Relaxed point defects in AgMg2Li2In3S8 (P-4)

Each is one defect in a periodic cell, named by the atoms that it adds and removes. Nearby atoms may have rearranged, and its site needn't be the most stable one. Unless it was free, the lattice is the bulk crystal's, which may come from another functional.

In in place of one S atom (Ag4In13Li8Mg8S31, charge -3), loosely relaxed in r2SCAN:
64
Lattice="-11.5004 0 0 0 -11.5004 0 -5.7502 -5.7502 11.249" pbc="T T T"
In -2.866 -8.514 0.034
Ag -11.374 -5.73 0.026
Ag -5.738 -5.711 0.128
In -8.505 -2.899 0.148
S -4.312 -10.048 1.348
S -7.296 -7.265 1.428
S -10.05 -10.02 1.518
S -1.434 -7.122 1.528
S -1.498 -1.466 1.483
S -7.144 -1.321 1.455
S -9.935 -4.39 1.598
S -4.284 -4.21 1.553
Li -8.647 -11.522 2.796
Li -2.869 -11.423 2.766
In -5.753 -8.635 2.789
Li -2.805 -5.659 2.818
In -11.472 -2.891 2.813
In -11.478 -8.56 2.913
In -5.71 -2.689 2.903
Li -8.58 -5.847 2.97
S -4.214 -7.166 4.037
S -7.156 -10.182 4.123
S -7.225 -4.185 4.149
S -10.048 -12.917 4.22
S -12.944 -10.092 4.227
S -4.223 -12.747 4.26
S -12.89 -4.307 4.26
S -10.05 -7.179 4.397
Mg -5.669 -5.573 5.378
Mg -14.261 -14.251 5.577
Mg -11.456 -11.469 5.589
Mg -8.454 -8.681 5.608
Mg -2.906 -8.623 5.565
Mg -5.747 -11.438 5.674
Mg -8.678 -2.905 5.671
Mg -11.541 -5.733 5.77
S -4.393 -3.974 6.767
S -12.726 -12.981 7.001
S -7.255 -12.86 6.982
S -10.108 -10.004 6.98
S -13.126 -7.152 6.986
S -4.215 -10.132 7.058
In -6.49 -7.535 7.098
S -10.074 -4.309 7.068
In -15.426 -6.276 7.876
In -8.263 -5.804 8.315
Li -5.747 -14.252 8.351
In -14.192 -11.556 8.393
In -8.765 -11.504 8.41
Li -11.571 -8.477 8.397
Li -11.605 -14.614 8.495
Li -5.518 -9.232 8.923
S -13.386 -15.974 9.524
S -10.174 -13.001 9.804
S -15.748 -12.913 9.763
S -12.871 -10.002 9.817
S -10.086 -7.121 9.78
S -7.131 -15.537 9.858
S -7.388 -10.225 10.004
S -15.924 -7.466 10.12
Ag -11.688 -17.043 10.951
In -14.386 -14.508 11.14
Ag -5.82 -17.163 11.228
In -8.736 -8.53 11.217

In in place of one S atom (Ag4In13Li8Mg8S31, charge +2, atomic moments summing to 0.6 μB), loosely relaxed in r2SCAN:
64
Lattice="-11.5004 0 0 0 -11.5004 0 -5.7502 -5.7502 11.249" pbc="T T T"
Ag -5.814 -5.796 0.007
In -2.917 -2.958 0.031
In -8.576 -2.908 0.041
Ag -5.694 -0.034 0.048
In -2.97 -8.535 0.06
In -10.803 -9.721 0.552
S -4.259 -10.044 1.5
S -7.275 -7.25 1.465
S -1.52 -7.105 1.48
S -4.317 -4.357 1.479
S -10.029 -4.304 1.463
S -7.197 -1.448 1.474
S -1.569 -1.501 1.575
Li -2.94 -11.496 2.93
In -5.74 -8.621 2.868
Li -8.664 -5.767 2.853
Li -2.89 -5.682 2.92
In -11.483 -2.915 2.889
In -5.742 -2.902 2.875
Li -8.408 -11.727 3.086
In -11.757 -8.57 3.06
S -10.08 -7.225 4.243
S -4.32 -7.144 4.241
S -7.205 -4.35 4.239
S -10.074 -12.92 4.27
S -4.335 -12.938 4.278
S -7.199 -10.051 4.259
S -12.909 -4.331 4.312
S -13.053 -10.128 4.386
Mg -14.361 -14.35 5.641
Mg -5.756 -11.491 5.635
Mg -5.745 -5.728 5.625
Mg -8.589 -2.873 5.619
Mg -11.479 -11.495 5.679
Mg -8.616 -8.621 5.668
Mg -2.945 -8.571 5.674
Mg -11.452 -5.755 5.657
S -12.914 -12.923 7.021
S -7.177 -12.923 7.004
S -10.064 -10.044 7.03
S -4.382 -10.012 7.007
S -12.889 -7.21 6.987
S -7.12 -7.187 7.031
S -9.978 -4.335 7.015
S -4.317 -4.295 7.008
Li -11.386 -14.336 8.292
Li -5.707 -14.31 8.333
In -14.331 -11.379 8.32
In -14.297 -5.709 8.318
In -8.596 -11.469 8.411
Li -11.458 -8.592 8.415
Li -5.73 -8.621 8.441
In -8.564 -5.771 8.419
S -12.709 -15.841 9.644
S -15.73 -12.916 9.699
S -10.06 -12.951 9.765
S -12.908 -9.994 9.785
S -7.165 -10.022 9.827
S -15.678 -7.2 9.772
S -9.986 -7.213 9.816
S -7.107 -15.686 9.918
In -14.044 -14.271 10.903
Ag -6.097 -6.374 10.945
Ag -17.196 -11.56 11.216

In in place of one S atom (Ag4In13Li8Mg8S31, charge -2, atomic moments summing to 0.4 μB), loosely relaxed in r2SCAN:
64
Lattice="-11.5004 0 0 0 -11.5004 0 -5.7502 -5.7502 11.249" pbc="T T T"
In -2.861 -8.548 0.04
Ag -11.449 -5.725 0.032
Ag -5.747 -5.731 0.108
In -8.526 -2.923 0.151
S -4.325 -10.064 1.351
S -7.309 -7.263 1.414
S -7.149 -1.352 1.444
S -10.058 -10.025 1.512
S -1.45 -7.136 1.541
S -4.288 -4.227 1.528
S -1.507 -1.462 1.492
S -9.965 -4.388 1.588
Li -8.65 -11.528 2.785
Li -2.877 -11.42 2.774
In -5.774 -8.643 2.767
Li -2.823 -5.668 2.827
In -11.488 -2.887 2.826
In -11.473 -8.568 2.91
Li -8.595 -5.848 2.949
In -5.722 -2.73 2.883
S -7.168 -10.177 4.123
S -4.261 -7.17 4.061
S -10.056 -12.906 4.213
S -4.257 -12.771 4.234
S -12.945 -10.075 4.23
S -7.216 -4.22 4.175
S -12.909 -4.307 4.265
S -10.045 -7.193 4.394
Mg -5.556 -5.494 5.394
Mg -14.264 -14.228 5.568
Mg -11.462 -11.459 5.591
Mg -8.486 -8.719 5.625
Mg -2.902 -8.605 5.573
Mg -8.685 -14.385 5.655
Mg -5.756 -11.457 5.657
Mg -11.532 -5.727 5.751
S -4.372 -3.938 6.817
S -12.746 -12.958 7.013
S -7.259 -12.862 6.983
S -4.212 -10.144 7.031
S -10.113 -10.006 6.998
S -13.096 -7.147 6.985
In -6.42 -7.528 7.084
S -10.078 -4.293 7.051
In -15.305 -6.2 7.954
In -8.282 -5.776 8.253
Li -5.763 -14.232 8.375
In -14.206 -11.556 8.406
In -8.769 -11.518 8.416
Li -11.559 -8.472 8.405
Li -11.607 -14.611 8.502
Li -5.38 -9.32 8.987
S -13.385 -15.988 9.53
S -10.046 -7.103 9.747
S -7.136 -15.561 9.846
S -10.157 -13.012 9.818
S -15.765 -12.894 9.784
S -12.879 -9.998 9.816
S -7.375 -10.153 9.935
S -15.924 -7.455 10.121
Ag -11.669 -17.068 10.935
In -14.406 -14.506 11.14
Ag -5.836 -17.169 11.242
In -8.739 -8.519 11.225

In in place of one Li atom (Ag4In13Li7Mg8S32, charge +2), loosely relaxed in r2SCAN:
64
Lattice="-11.5004 0 0 0 -11.5004 0 -5.7502 -5.7502 11.249" pbc="T T T"
Ag -5.807 -11.422 0.04
In -8.627 -8.608 0.017
In -2.877 -8.639 0.016
Ag -5.7 -5.807 0.042
In -2.836 -2.937 0.08
In -8.668 -2.809 0.08
S -1.483 -7.187 1.448
S -10.013 -10.063 1.452
S -4.258 -10.067 1.482
S -7.235 -7.183 1.476
S -10.023 -4.315 1.462
S -4.287 -4.314 1.487
S -7.207 -1.432 1.479
S -1.474 -1.433 1.459
In -11.5 -8.626 2.803
In -5.751 -8.627 2.834
In -11.499 -2.875 2.841
Li -8.62 -11.491 2.858
Li -2.869 -11.51 2.874
Li -2.874 -5.767 2.858
Li -8.622 -5.746 2.871
In -5.75 -2.873 2.881
S -10.055 -12.92 4.234
S -12.925 -10.064 4.24
S -7.184 -10.08 4.244
S -10.074 -7.184 4.238
S -4.318 -7.172 4.243
S -12.946 -4.329 4.231
S -4.305 -12.92 4.258
S -7.195 -4.327 4.257
Mg -11.537 -11.541 5.558
Mg -5.745 -11.494 5.613
Mg -2.919 -8.667 5.556
Mg -8.581 -8.584 5.554
Mg -5.757 -5.757 5.61
Mg -11.461 -5.707 5.555
Mg -8.628 -2.869 5.61
Mg -2.87 -2.88 5.608
S -12.906 -12.945 6.989
S -7.173 -12.933 6.987
S -10.068 -10.075 6.995
S -4.321 -10.051 6.999
S -12.933 -7.169 6.991
S -7.181 -7.198 7
S -10.094 -4.305 6.988
S -4.329 -4.315 6.981
In -14.418 -11.559 8.334
In -8.585 -5.691 8.335
Li -11.497 -14.375 8.377
Li -5.748 -14.378 8.392
In -11.503 -8.624 8.408
Li -5.748 -8.625 8.373
In -8.561 -11.573 8.475
In -14.442 -5.672 8.47
S -7.203 -15.78 9.785
S -12.943 -15.742 9.772
S -15.802 -12.966 9.787
S -10.063 -13 9.778
S -12.949 -10.049 9.817
S -7.204 -9.99 9.767
S -15.798 -7.253 9.766
S -10.057 -7.199 9.817
Ag -5.768 -11.489 11.231
Ag -17.236 -5.751 11.229

In in place of one Ag atom (Ag3In13Li8Mg8S32, charge +2), relaxed in r2SCAN:
64
Lattice="-11.5004 0 0 0 -11.5004 0 -5.7502 -5.7502 11.249" pbc="T T T"
Ag -5.751 -11.493 0.022
In -2.929 -8.564 0.074
In -8.575 -2.929 0.075
S -10.06 -10.056 1.429
S -1.438 -1.446 1.428
S -4.264 -10.065 1.481
S -7.239 -7.212 1.464
S -1.459 -7.17 1.464
S -10.037 -4.33 1.467
S -4.258 -4.29 1.469
S -7.23 -1.433 1.478
Li -8.602 -11.528 2.888
Li -2.888 -11.488 2.881
In -11.572 -8.593 2.912
In -5.755 -8.634 2.859
Li -8.623 -5.767 2.865
Li -2.871 -5.74 2.866
In -11.427 -2.908 2.913
In -5.746 -2.867 2.859
S -4.303 -12.914 4.239
S -7.198 -10.086 4.239
S -10.064 -7.195 4.247
S -4.31 -7.174 4.229
S -12.936 -4.304 4.249
S -7.191 -4.327 4.229
S -10.05 -12.902 4.267
S -12.95 -10.099 4.265
Mg -2.877 -14.349 5.626
Mg -5.749 -11.5 5.62
Mg -8.622 -8.652 5.626
Mg -2.901 -8.628 5.616
Mg -11.5 -5.751 5.623
Mg -5.751 -5.751 5.585
Mg -8.597 -2.874 5.619
Mg -11.501 -11.5 5.659
S -12.923 -12.942 7.016
S -7.162 -12.947 7.004
S -10.08 -10.056 7.015
S -4.339 -10.051 7.004
S -12.945 -7.188 6.997
S -7.149 -7.202 6.981
S -10.057 -4.312 6.996
S -4.353 -4.298 6.979
In -8.656 -5.82 8.329
In -14.346 -5.679 8.326
Li -11.488 -14.381 8.387
Li -5.727 -14.353 8.366
In -14.385 -11.495 8.38
In -8.617 -11.502 8.379
Li -11.511 -8.623 8.389
Li -5.769 -8.648 8.368
S -12.93 -15.791 9.781
S -7.201 -15.807 9.818
S -15.816 -12.978 9.767
S -10.038 -12.988 9.776
S -12.967 -10.008 9.779
S -7.19 -10.016 9.767
S -15.804 -7.189 9.819
S -10.077 -7.204 9.782
In -14.321 -14.322 11.172
Ag -11.501 -11.498 11.23
Ag -5.753 -11.495 11.206
In -8.686 -8.676 11.173
In -5.752 -5.747 11.244

In in place of one Ag atom (Ag3In13Li8Mg8S32, charge +1, atomic moments summing to 0.7 μB), relaxed in r2SCAN:
64
Lattice="-11.5004 0 0 0 -11.5004 0 -5.7502 -5.7502 11.249" pbc="T T T"
In -11.5 -11.506 0.025
Ag -5.751 -11.497 0.011
In -2.923 -8.57 0.034
In -8.581 -2.923 0.032
S -4.268 -10.051 1.474
S -9.977 -9.983 1.487
S -7.212 -7.173 1.478
S -1.477 -7.172 1.466
S -10.025 -4.322 1.468
S -4.289 -4.328 1.484
S -1.531 -1.516 1.494
S -7.232 -1.444 1.472
Li -8.594 -11.525 2.894
Li -2.907 -11.478 2.892
In -11.529 -8.578 2.892
In -5.753 -8.623 2.856
Li -8.621 -5.755 2.868
Li -2.877 -5.747 2.873
In -11.473 -2.918 2.895
In -5.75 -2.875 2.857
S -4.314 -12.92 4.247
S -12.94 -10.082 4.246
S -7.188 -10.078 4.247
S -4.31 -7.172 4.248
S -7.192 -4.328 4.246
S -10.059 -12.92 4.252
S -10.05 -7.168 4.263
S -12.947 -4.332 4.268
Mg -2.879 -14.359 5.623
Mg -11.502 -11.5 5.633
Mg -5.751 -11.5 5.619
Mg -8.621 -8.64 5.625
Mg -2.886 -8.629 5.617
Mg -11.497 -5.751 5.625
Mg -5.751 -5.751 5.61
Mg -8.608 -2.873 5.622
S -12.925 -12.938 7
S -7.163 -12.942 6.996
S -10.077 -10.063 6.998
S -4.334 -10.057 6.991
S -12.917 -7.201 6.981
S -7.166 -7.194 6.997
S -10.077 -4.304 6.984
S -4.334 -4.307 6.992
In -14.333 -5.718 8.345
Li -11.496 -14.375 8.376
Li -5.723 -14.346 8.36
In -14.381 -11.492 8.383
In -8.619 -11.506 8.383
Li -5.774 -8.659 8.359
Li -11.502 -8.628 8.378
In -8.665 -5.784 8.354
S -12.925 -15.774 9.773
S -7.243 -15.753 9.766
S -15.802 -12.975 9.77
S -10.06 -12.976 9.761
S -12.943 -10.02 9.763
S -7.201 -10.019 9.771
S -15.757 -7.248 9.754
S -10.076 -7.225 9.779
In -14.308 -14.312 11.207
Ag -11.501 -11.498 11.223
Ag -5.752 -11.495 11.216
In -8.695 -8.689 11.214

In in place of one Mg atom (Ag4In13Li8Mg7S32, charge +1), relaxed in r2SCAN:
64
Lattice="-11.5004 0 0 0 -11.5004 0 -5.7502 -5.7502 11.249" pbc="T T T"
In -8.614 -8.627 -0.001
In -2.879 -8.64 0.008
Ag -5.751 -5.749 0.017
In -8.626 -2.857 0.006
S -1.484 -1.438 1.45
S -10.019 -10.063 1.459
S -4.269 -10.061 1.477
S -7.239 -7.196 1.474
S -1.493 -7.186 1.469
S -10.006 -4.31 1.473
S -4.262 -4.303 1.478
S -7.233 -1.437 1.474
Li -8.604 -11.48 2.847
Li -2.901 -11.543 2.835
In -11.461 -8.584 2.791
In -5.755 -8.628 2.839
In -11.547 -2.918 2.79
In -5.751 -2.874 2.839
Li -8.618 -5.755 2.877
Li -2.882 -5.752 2.878
S -10.063 -12.94 4.223
S -12.946 -10.062 4.22
S -4.321 -7.179 4.248
S -7.184 -4.324 4.248
S -4.312 -12.924 4.252
S -7.191 -10.078 4.253
S -10.071 -7.178 4.262
S -12.935 -4.324 4.26
In -11.505 -11.501 5.621
Mg -5.751 -11.502 5.616
Mg -8.599 -8.606 5.603
Mg -2.901 -8.597 5.647
Mg -11.502 -5.751 5.635
Mg -5.752 -5.752 5.623
Mg -8.602 -2.906 5.646
Mg -2.904 -2.898 5.603
S -12.936 -12.944 7.03
S -7.177 -12.936 6.991
S -10.067 -10.063 7.027
S -4.326 -10.068 6.99
S -12.926 -7.19 6.998
S -7.178 -7.185 7
S -10.078 -4.311 6.997
S -4.326 -4.317 6.998
Li -11.458 -14.411 8.416
Li -5.751 -14.386 8.38
Li -11.542 -8.609 8.415
Li -5.749 -8.621 8.38
In -14.379 -5.751 8.406
In -8.626 -5.751 8.407
In -14.418 -11.46 8.455
In -8.587 -11.545 8.455
S -12.948 -15.767 9.774
S -7.203 -15.762 9.775
S -15.813 -12.993 9.781
S -10.064 -12.983 9.796
S -12.943 -10.018 9.796
S -7.195 -10.009 9.778
S -15.806 -7.235 9.776
S -10.061 -7.233 9.772
Ag -5.751 -11.496 11.24
In -8.644 -8.625 11.242
Ag -11.502 -5.748 11.236
Ag -5.752 -5.744 11.217

In in place of one Mg atom (Ag4In13Li8Mg7S32, charge -1), loosely relaxed in r2SCAN:
64
Lattice="-11.5004 0 0 0 -11.5004 0 -5.7502 -5.7502 11.249" pbc="T T T"
In -8.641 -8.604 0.022
In -2.79 -8.601 0.009
In -8.64 -2.907 0.011
S -4.15 -10.081 1.413
S -7.226 -1.456 1.415
S -10.063 -10.005 1.482
S -7.205 -7.201 1.473
S -1.486 -7.122 1.487
S -10.037 -4.322 1.48
S -4.282 -4.282 1.452
S -1.473 -1.459 1.457
Li -8.684 -11.573 2.754
In -5.672 -8.671 2.761
In -11.518 -2.899 2.846
In -5.749 -2.834 2.831
Li -2.847 -11.515 2.868
In -11.517 -8.553 2.872
Li -8.602 -5.737 2.853
Li -2.909 -5.737 2.866
S -6.931 -10.42 3.862
S -4.249 -12.975 4.25
S -10.091 -12.922 4.242
S -4.332 -7.181 4.236
S -10.124 -7.04 4.197
S -12.956 -4.341 4.246
S -7.181 -4.286 4.242
S -12.944 -10.057 4.251
Mg -8.635 -14.356 5.618
Mg -11.584 -11.563 5.629
Mg -5.703 -11.533 5.579
Mg -2.886 -8.616 5.618
Mg -11.513 -5.726 5.645
Mg -5.726 -5.7 5.606
Mg -2.874 -2.925 5.615
In -8.53 -8.891 5.714
S -12.97 -13.026 6.997
S -7.211 -12.884 6.975
S -4.322 -10.073 6.982
S -12.962 -7.157 7.003
S -10.078 -4.28 7.009
S -4.325 -4.279 7.002
S -6.98 -6.997 7.16
S -10.502 -10.279 7.312
Li -11.514 -14.394 8.42
Li -5.746 -14.314 8.351
In -14.347 -11.507 8.375
In -8.724 -11.518 8.409
Li -5.729 -8.638 8.42
In -14.42 -5.737 8.418
In -8.571 -5.659 8.423
Li -11.601 -8.547 8.485
S -7.245 -10.033 9.746
S -12.981 -15.773 9.804
S -7.112 -15.695 9.781
S -15.796 -12.958 9.774
S -10.057 -13.049 9.826
S -12.969 -10.031 9.797
S -15.806 -7.237 9.809
S -10.021 -7.176 9.76
Ag -11.479 -17.219 11.235
Ag -11.49 -11.504 11.216
Ag -5.756 -11.476 11.204
In -8.635 -8.614 11.222
Ag -5.754 -5.746 11.241

Mg in place of one Li atom (Ag8In24Li15Mg17S64, charge +1), relaxed in r2SCAN:
128
Lattice="0 11.5004 -11.249 11.5004 0 -11.249 -11.5004 0 -11.249" pbc="T T T"
In -0.002 8.622 -30.906
Li 2.877 11.498 -30.887
S 1.441 10.074 -29.498
Mg -0.016 11.477 -28.153
Mg 0.001 5.75 -28.116
S -1.414 10.057 -26.751
S 4.321 10.071 -26.756
S 1.428 7.185 -26.747
Li 0.004 8.611 -25.358
In -2.899 11.468 -25.378
In 2.905 11.461 -25.301
S 1.446 4.268 -23.965
S -1.446 7.229 -23.969
S 4.303 7.235 -23.968
S -4.299 10.026 -23.958
S 1.444 10.007 -23.957
S 7.196 10.018 -23.969
Ag -0.002 5.748 -22.509
Ag 5.743 5.756 -22.5
In -8.633 8.638 -22.497
In -2.869 8.613 -22.496
In 2.882 8.609 -22.479
In 8.616 8.644 -22.48
Ag 0.02 11.477 -22.482
Ag 5.755 11.496 -22.498
S 1.488 1.442 -21.032
S -1.487 4.307 -21.031
S 4.267 4.304 -21.028
S -4.268 7.194 -21.029
S 1.477 7.188 -21.023
S 7.234 7.195 -21.026
S -7.232 10.056 -21.031
S -1.489 10.056 -21.028
S 4.267 10.055 -21.025
S 10.024 10.063 -21.025
In -5.743 2.872 -19.651
In 0 2.874 -19.679
In 5.743 2.878 -19.65
In -5.75 8.626 -19.656
In 0.002 8.63 -19.656
Li -2.875 0 -19.629
Li 2.876 5.748 -19.629
Li -8.625 5.754 -19.623
Li -2.876 5.751 -19.637
Li 8.624 5.755 -19.62
In 5.75 8.625 -19.65
Li -2.874 11.497 -19.623
Li 2.877 11.495 -19.62
S -1.428 1.432 -18.246
S 4.31 1.419 -18.244
S -4.31 4.33 -18.244
S 1.428 4.316 -18.246
S 7.183 4.319 -18.246
S -7.183 7.178 -18.245
S -1.441 7.177 -18.25
S 4.314 7.176 -18.244
S 10.072 7.177 -18.244
S -4.318 10.074 -18.246
S 1.429 10.075 -18.243
S 7.186 10.074 -18.244
Mg -8.624 2.876 -16.867
Mg -2.893 2.858 -16.903
Mg 2.893 2.89 -16.901
Mg 8.624 2.875 -16.866
Mg -5.76 5.746 -16.876
Mg 0.016 5.773 -16.906
Mg 5.757 5.755 -16.878
Mg -8.63 8.616 -16.876
Mg -2.871 8.635 -16.877
Mg 2.88 8.635 -16.879
Mg 8.621 8.615 -16.879
Mg 5.742 11.495 -16.879
S -4.324 1.44 -15.502
S 1.421 1.431 -15.488
S 7.172 1.436 -15.498
S -7.173 4.315 -15.497
S -1.422 4.319 -15.49
S 4.324 4.309 -15.501
S 10.076 4.313 -15.501
S -4.322 7.182 -15.509
S 1.413 7.193 -15.504
S 7.172 7.188 -15.496
S -1.429 10.067 -15.499
S 4.328 10.063 -15.495
Li -5.76 2.871 -14.111
Mg -0.001 2.875 -14.082
Li 5.76 2.878 -14.11
In -8.627 5.747 -14.092
In 8.626 5.747 -14.099
In -2.906 5.791 -14.056
In 2.896 5.782 -14.129
Li -5.75 8.625 -14.114
Li -0.003 8.64 -14.112
Li 5.75 8.624 -14.102
S -7.198 1.481 -12.719
S -1.465 1.474 -12.696
S 4.305 1.49 -12.715
S 10.054 1.483 -12.716
S -4.306 4.263 -12.717
S 1.462 4.278 -12.695
S 7.198 4.27 -12.718
S -1.447 7.247 -12.713
S 4.297 7.224 -12.71
S 1.445 10.022 -12.721
Ag -5.759 0.003 -11.258
In -8.625 2.876 -11.254
In 8.624 2.875 -11.253
Ag 5.759 5.75 -11.259
In 2.901 2.843 -11.198
In -2.903 2.911 -11.199
Ag -0.026 5.784 -11.235
S -4.27 1.438 -9.776
S 1.471 1.439 -9.766
S 7.234 1.446 -9.778
S -1.47 4.313 -9.769
S 4.271 4.313 -9.775
S 1.489 7.195 -9.779
In 0 2.877 -8.376
S -1.439 1.425 -6.992
S 4.317 1.432 -6.997
S 1.439 4.328 -6.992
Mg -5.741 0.005 -5.627
Mg -0.001 0.001 -5.619
S 1.424 1.439 -4.252
In 2.873 0.004 -2.851
Li 0 2.875 -2.861
In -2.874 0.004 -2.844
Ag 0 0.004 -0.013

Li in place of one Mg atom (Ag8In24Li17Mg15S64, charge -1), relaxed in r2SCAN:
128
Lattice="0 11.5004 -11.249 11.5004 0 -11.249 -11.5004 0 -11.249" pbc="T T T"
In 0.004 8.628 -30.897
S 1.429 10.071 -29.492
Mg 2.878 8.635 -28.118
S -1.431 10.059 -26.755
S 1.424 7.182 -26.75
S 4.322 10.062 -26.741
Li -0.002 8.626 -25.357
In -2.865 11.498 -25.344
S 1.45 4.264 -23.961
S -1.453 7.226 -23.964
S 4.301 7.228 -23.963
S -4.299 10.02 -23.964
S 1.451 10.015 -23.97
S 7.199 10.018 -23.967
Ag 0.001 0.005 -22.499
In -2.867 2.881 -22.49
In 2.874 2.873 -22.471
Ag -0.002 5.747 -22.496
In -2.876 8.623 -22.496
In 2.867 8.632 -22.502
Ag 0.001 11.496 -22.514
S 1.469 1.449 -21.025
S -1.484 4.298 -21.023
S 4.281 4.296 -21.027
S -4.272 7.197 -21.028
S 1.494 7.19 -21.027
S 7.233 7.195 -21.028
S -1.479 10.047 -21.028
S -7.244 10.054 -21.028
S 4.269 10.05 -21.028
S 10.016 10.051 -21.028
In -5.751 2.875 -19.662
In -5.752 8.636 -19.655
In 0.001 8.608 -19.655
Li -2.871 0.004 -19.631
Li 2.882 0.023 -19.611
In 5.712 2.832 -19.607
In 0.037 2.913 -19.607
Li -8.626 5.748 -19.632
Li -2.872 5.749 -19.63
Li 2.869 5.717 -19.61
Li 8.62 5.741 -19.631
In 5.744 8.618 -19.648
Li -2.879 11.495 -19.631
Li 2.875 11.496 -19.632
S -1.436 1.426 -18.255
S 7.184 4.32 -18.255
S 4.304 1.406 -18.241
S -4.32 4.32 -18.245
S 1.444 4.339 -18.241
S -7.185 7.178 -18.247
S -1.437 7.179 -18.239
S 4.319 7.174 -18.242
S 10.063 7.172 -18.249
S -4.315 10.067 -18.239
S 1.433 10.067 -18.247
S 7.186 10.075 -18.248
Mg 0.013 0.025 -16.856
Mg 5.721 0.013 -16.891
Mg -2.864 2.868 -16.879
Li 2.875 2.871 -16.87
Mg 8.612 2.878 -16.878
Mg 0.027 5.732 -16.89
Mg 5.735 5.72 -16.855
Mg 11.495 5.748 -16.872
Mg -5.751 5.752 -16.875
Mg -2.876 8.623 -16.873
Mg 2.87 8.61 -16.869
Mg 8.624 8.623 -16.875
Mg -0.002 11.494 -16.875
Mg 5.753 11.498 -16.872
S -4.324 1.433 -15.499
S 1.402 1.444 -15.505
S 7.173 1.433 -15.504
S -7.177 4.314 -15.501
S -1.426 4.314 -15.503
S 4.345 4.302 -15.504
S 10.071 4.312 -15.499
S -4.33 7.187 -15.498
S 1.426 7.184 -15.492
S 7.179 7.187 -15.506
S -1.423 10.06 -15.498
S 4.324 10.064 -15.5
In 2.832 0.035 -14.144
Li -5.751 2.872 -14.106
Li 0.023 2.862 -14.125
Li 5.722 2.881 -14.125
In -8.629 5.748 -14.089
In -2.872 5.743 -14.104
In 2.914 5.711 -14.143
In 8.612 5.748 -14.095
Li -5.758 8.628 -14.109
Li 0.005 8.618 -14.108
Li 5.751 8.619 -14.107
In 2.876 11.498 -14.089
S -7.203 1.482 -12.713
S -1.45 1.487 -12.716
S 4.294 1.465 -12.719
S 10.048 1.477 -12.717
S -4.301 4.27 -12.717
S 1.452 4.28 -12.72
S 7.197 4.259 -12.716
S -1.452 7.229 -12.718
S 4.295 7.231 -12.721
S 1.446 10.019 -12.713
Ag 5.742 0 -11.263
In 2.873 2.873 -11.273
Ag -5.754 5.744 -11.251
Ag 0.004 5.747 -11.263
Ag 5.745 5.751 -11.265
In 2.88 8.614 -11.254
Ag -5.75 0.001 -11.247
In -2.887 2.866 -11.241
In -2.877 8.624 -11.249
S -4.267 1.447 -9.774
S 1.485 1.445 -9.783
S 7.23 1.442 -9.783
S -1.483 4.303 -9.783
S 4.262 4.299 -9.783
S 1.479 7.195 -9.779
In -0.002 2.87 -8.413
S -1.433 1.425 -6.996
S 4.317 1.426 -6.996
S 1.43 4.32 -6.996
Mg 2.874 2.873 -5.625
S 1.425 1.432 -4.253
In -2.882 0.004 -2.855
Li -0.002 2.872 -2.857
